Relaxed structures: F-43m InP(111)B on P-3m1 La2O2S(0001)

4 cells of InP(111)B on 4 of La2O2S(0001), with [01-1] along [11-20]; the film is strained by −2.9% and −2.9% in the plane and +1.9% along its normal. The learned potential PET-MAD placed the film on the substrate, for up to three pairs of terminations. DFT then relaxed up to 6 Å on each side of the interface, with the rest of the substrate held and the rest of the film rigid, and the same atoms of each slab alone.

The interface (28 In, 24 La, 24 O, 28 P and 12 S atoms), relaxed in r2SCAN+rVV10:
116
Lattice="8.0848 0 0 -4.0424 7.0017 0 0 0 56" pbc="T T F"
O -0.005 2.33 6.503
O 4.037 2.33 6.503
O -2.026 5.831 6.503
O 2.016 5.831 6.503
La 2.015 1.164 7.071
La 6.057 1.164 7.071
La -0.006 4.665 7.071
La 4.036 4.665 7.071
S 4.037 0.001 9.039
S 8.08 0.001 9.039
S 2.016 3.501 9.039
S 6.059 3.501 9.039
La -0.007 2.331 10.996
La 4.035 2.331 10.996
La -2.028 5.832 10.996
La 2.014 5.832 10.996
O 2.021 1.167 11.628
O 6.064 1.167 11.628
O 0 4.668 11.628
O 4.042 4.668 11.628
O 0 2.334 13.408
O 4.042 2.334 13.408
O -2.021 5.835 13.408
O 2.021 5.835 13.408
La 2.021 1.167 14.043
La 6.064 1.167 14.043
La 0 4.668 14.043
La 4.042 4.668 14.043
S 0 0 15.984
S 4.042 0 15.984
S -2.021 3.501 15.984
S 2.021 3.501 15.984
La 0 2.334 17.925
La 4.042 2.334 17.925
La -2.021 5.835 17.925
La 2.021 5.835 17.925
O 2.021 1.167 18.559
O 6.064 1.167 18.559
O 0 4.668 18.559
O 4.042 4.668 18.559
O 0 2.334 20.34
O 4.042 2.334 20.34
O -2.021 5.835 20.34
O 2.021 5.835 20.34
La 2.021 1.167 20.987
La 6.063 1.157 20.971
La 0.008 4.673 20.971
La 4.033 4.673 20.971
S -2.02 3.501 22.881
S 2.021 3.506 22.926
S 0.005 6.999 22.925
S 4.039 7 22.926
La -0.08 2.381 24.822
La 4.127 2.383 24.818
La -2.02 5.739 24.821
La 2.022 5.835 24.981
O 4.082 4.646 25.349
O 2.026 1.166 25.395
O 6.065 1.214 25.351
O -0.039 4.644 25.352
In 2.035 1.164 27.433
P 2.005 5.847 28.338
P 0.068 2.298 28.529
P 3.97 2.31 28.558
P -2.033 5.915 28.556
In -2.013 3.501 29.309
In 2.012 3.664 29.572
In 0.122 6.935 29.581
In 3.9 6.933 29.571
P 6.045 3.516 31.923
P 4.029 0.012 32.094
P 8.06 0.013 32.087
P 2.001 3.522 32.087
In 2.003 1.182 32.968
In 6.045 1.182 32.968
In -0.018 4.683 32.968
In 4.024 4.683 32.968
P 2.003 1.182 35.508
P 6.045 1.182 35.508
P -0.018 4.683 35.508
P 4.024 4.683 35.508
In -0.018 2.349 36.431
In 4.024 2.349 36.431
In -2.04 5.85 36.431
In 2.003 5.85 36.431
P -0.018 2.349 38.972
P 4.024 2.349 38.972
P -2.039 5.85 38.972
P 2.003 5.85 38.972
In 4.024 0.015 39.894
In 8.066 0.015 39.894
In 2.003 3.516 39.894
In 6.045 3.516 39.894
P 4.024 0.015 42.435
P 8.067 0.015 42.435
P 2.003 3.516 42.435
P 6.045 3.516 42.435
In 2.003 1.182 43.358
In 6.045 1.182 43.358
In -0.018 4.683 43.358
In 4.024 4.683 43.358
P 2.007 1.188 45.918
P 6.051 1.203 45.881
P -0.025 4.684 45.882
P 4.041 4.682 45.882
In 2.009 5.858 46.745
In -0.031 2.368 46.851
In 4.046 2.365 46.852
In -2.036 5.835 46.854
P 2.014 5.86 49.34
P -0.315 2.54 49.431
P 4.341 2.535 49.432
P -2.035 5.512 49.436
In 0.144 0.121 49.572
In 3.879 0.114 49.57
In 2.013 3.345 49.571

The strained slab of F-43m InP(111)B alone (28 In and 28 P atoms), relaxed in r2SCAN+rVV10:
56
Lattice="8.0848 0 0 -4.0424 7.0017 0 0 0 35.84" pbc="T T F"
In 6.076 1.168 6.815
P -2.031 5.848 7.848
P -0.109 2.288 8.127
P 4.153 2.276 8.111
P 2.014 5.965 8.127
In 2.028 3.506 8.711
In -2.027 3.693 9.098
In -3.891 6.923 9.106
In -0.162 6.92 9.099
P 2.016 3.512 11.394
P -0.006 0.012 11.618
P 4.034 0.012 11.611
P -2.029 3.515 11.611
In 2.015 1.179 12.477
In 6.057 1.179 12.477
In -0.007 4.68 12.477
In 4.036 4.68 12.477
P 2.015 1.179 15.018
P 6.057 1.179 15.018
P -0.006 4.68 15.018
P 4.036 4.68 15.018
In -0.007 2.346 15.941
In 4.036 2.346 15.941
In -2.028 5.847 15.941
In 2.015 5.847 15.941
P -0.006 2.346 18.482
P 4.036 2.346 18.482
P -2.028 5.847 18.482
P 2.015 5.847 18.482
In -0.006 0.012 19.404
In 4.036 0.012 19.404
In -2.028 3.513 19.404
In 2.015 3.513 19.404
P -0.006 0.012 21.945
P 4.036 0.012 21.945
P -2.028 3.513 21.945
P 2.015 3.513 21.945
In 2.015 1.179 22.867
In 6.057 1.179 22.867
In -0.007 4.68 22.867
In 4.036 4.68 22.867
P 2.019 1.185 25.428
P 6.063 1.2 25.391
P -0.013 4.682 25.391
P 4.053 4.679 25.392
In 2.021 5.856 26.255
In -0.019 2.365 26.361
In 4.058 2.362 26.361
In -2.024 5.832 26.364
P 2.026 5.857 28.849
P -0.303 2.537 28.941
P 4.353 2.532 28.942
P -2.023 5.509 28.946
In 0.156 0.118 29.081
In 3.89 0.111 29.08
In 2.025 3.342 29.081

The interface (28 In, 24 La, 24 O, 28 P and 12 S atoms), relaxed in r2SCAN+rVV10:
116
Lattice="8.0848 0 0 -4.0424 7.0017 0 0 0 57.6" pbc="T T F"
O -0.005 2.33 6.538
O 4.037 2.33 6.538
O -2.026 5.831 6.538
O 2.016 5.831 6.538
La 2.015 1.164 7.107
La 6.057 1.164 7.107
La -0.006 4.665 7.107
La 4.036 4.665 7.107
S 4.037 0.001 9.074
S 8.08 0.001 9.074
S 2.016 3.501 9.074
S 6.059 3.501 9.074
La -0.007 2.331 11.031
La 4.035 2.331 11.031
La -2.028 5.832 11.031
La 2.014 5.832 11.031
O 2.021 1.167 11.663
O 6.064 1.167 11.663
O 0 4.668 11.663
O 4.042 4.668 11.663
O 0 2.334 13.444
O 4.042 2.334 13.444
O -2.021 5.835 13.444
O 2.021 5.835 13.444
La 2.021 1.167 14.078
La 6.064 1.167 14.078
La 0 4.668 14.078
La 4.042 4.668 14.078
S 0 0 16.019
S 4.042 0 16.019
S -2.021 3.501 16.019
S 2.021 3.501 16.019
La 0 2.334 17.96
La 4.042 2.334 17.96
La -2.021 5.835 17.96
La 2.021 5.835 17.96
O 2.021 1.167 18.595
O 6.064 1.167 18.595
O 0 4.668 18.595
O 4.042 4.668 18.595
O 0 2.334 20.375
O 4.042 2.334 20.375
O -2.021 5.835 20.375
O 2.021 5.835 20.375
La 2.017 1.169 21.01
La 6.069 1.167 21.007
La 0.003 4.662 21.009
La 4.039 4.67 21.018
S 0.037 7 22.932
S 4.01 6.955 22.916
S 5.996 3.507 22.969
S 2.081 3.554 22.988
La -1.914 5.891 24.839
La 4.021 2.175 24.901
La 0.037 2.297 24.882
La 1.883 5.902 24.977
O 2.069 1.119 25.154
O -0.071 4.586 25.27
O 6.066 1.257 25.369
O 4.062 6.212 26.116
P 2.288 3.41 27.351
P 0.083 6.894 27.396
P 4.108 6.627 27.691
In 2.102 1.055 28.345
In 6.091 1.276 28.272
In 4.503 4.115 28.544
In 0.557 4.749 28.552
P 6.237 0.949 30.884
P 2.18 0.973 30.917
P 0.154 4.445 31.001
P 4.212 4.41 31.045
In 0.155 2.079 31.891
In 4.231 2.063 31.911
In 2.195 5.641 31.886
In -1.873 5.655 31.886
P 0.157 2.126 34.434
P 4.199 2.126 34.434
P -1.864 5.627 34.434
P 2.178 5.627 34.434
In -1.865 3.293 35.357
In 2.178 3.293 35.357
In -3.886 6.794 35.357
In 0.157 6.794 35.357
P -1.864 3.293 37.898
P 2.178 3.293 37.898
P -3.886 6.794 37.898
P 0.157 6.794 37.898
In 2.178 0.96 38.82
In 6.22 0.96 38.82
In 0.157 4.46 38.82
In 4.199 4.46 38.82
P 2.178 0.959 41.361
P 6.22 0.959 41.361
P 0.157 4.46 41.361
P 4.199 4.46 41.361
In 0.157 2.126 42.283
In 4.199 2.126 42.283
In -1.865 5.627 42.283
In 2.178 5.627 42.283
P 0.157 2.126 44.824
P 4.199 2.126 44.824
P -1.864 5.627 44.824
P 2.178 5.627 44.824
In 2.177 3.293 45.431
In -1.867 3.322 45.844
In -3.862 6.779 45.844
In 0.133 6.781 45.846
P 2.194 3.295 47.804
P -1.861 3.426 48.513
P -3.781 6.735 48.511
P 0.047 6.728 48.513
In 6.214 0.963 48.736
In 2.176 1.316 49.348
In 0.474 4.278 49.344
In 3.898 4.289 49.36
P 2.183 3.296 51.161

The strained slab of F-43m InP(111)B alone (28 In and 28 P atoms), relaxed in r2SCAN+rVV10:
56
Lattice="8.0848 0 0 -4.0424 7.0017 0 0 0 38.4" pbc="T T F"
P 2.209 3.218 7.274
P -3.788 6.836 7.276
P 0.102 6.848 7.272
In 6.244 0.538 8.417
In 2.199 0.968 8.44
In 0.555 4.684 8.416
In 3.854 4.679 8.427
P 6.243 1.005 10.93
P 4.258 4.448 10.937
P 0.147 4.451 10.93
P 2.2 0.968 10.978
In 2.203 5.634 11.847
In 0.195 2.126 11.871
In 4.207 2.122 11.872
In -1.839 5.654 11.873
P 0.176 2.137 14.409
P 4.219 2.137 14.409
P -1.845 5.638 14.409
P 2.198 5.638 14.409
In -1.845 3.304 15.331
In 2.197 3.304 15.331
In -3.866 6.805 15.331
In 0.176 6.805 15.331
P -1.845 3.304 17.872
P 2.198 3.304 17.872
P -3.866 6.805 17.872
P 0.176 6.805 17.872
In 2.197 0.97 18.795
In 6.24 0.97 18.795
In 0.176 4.471 18.795
In 4.219 4.471 18.795
P 2.198 0.97 21.336
P 6.24 0.97 21.336
P 0.176 4.471 21.336
P 4.219 4.471 21.336
In 0.176 2.137 22.258
In 4.219 2.137 22.258
In -1.845 5.638 22.258
In 2.198 5.638 22.258
P 0.176 2.137 24.799
P 4.219 2.137 24.799
P -1.845 5.638 24.799
P 2.198 5.638 24.799
In 2.197 3.304 25.405
In -1.847 3.332 25.818
In -3.843 6.79 25.819
In 0.152 6.791 25.82
P 2.214 3.305 27.779
P -1.841 3.436 28.487
P -3.761 6.746 28.486
P 0.067 6.739 28.488
In 6.234 0.974 28.71
In 2.196 1.327 29.323
In 0.493 4.288 29.319
In 3.917 4.299 29.335
P 2.203 3.306 31.136
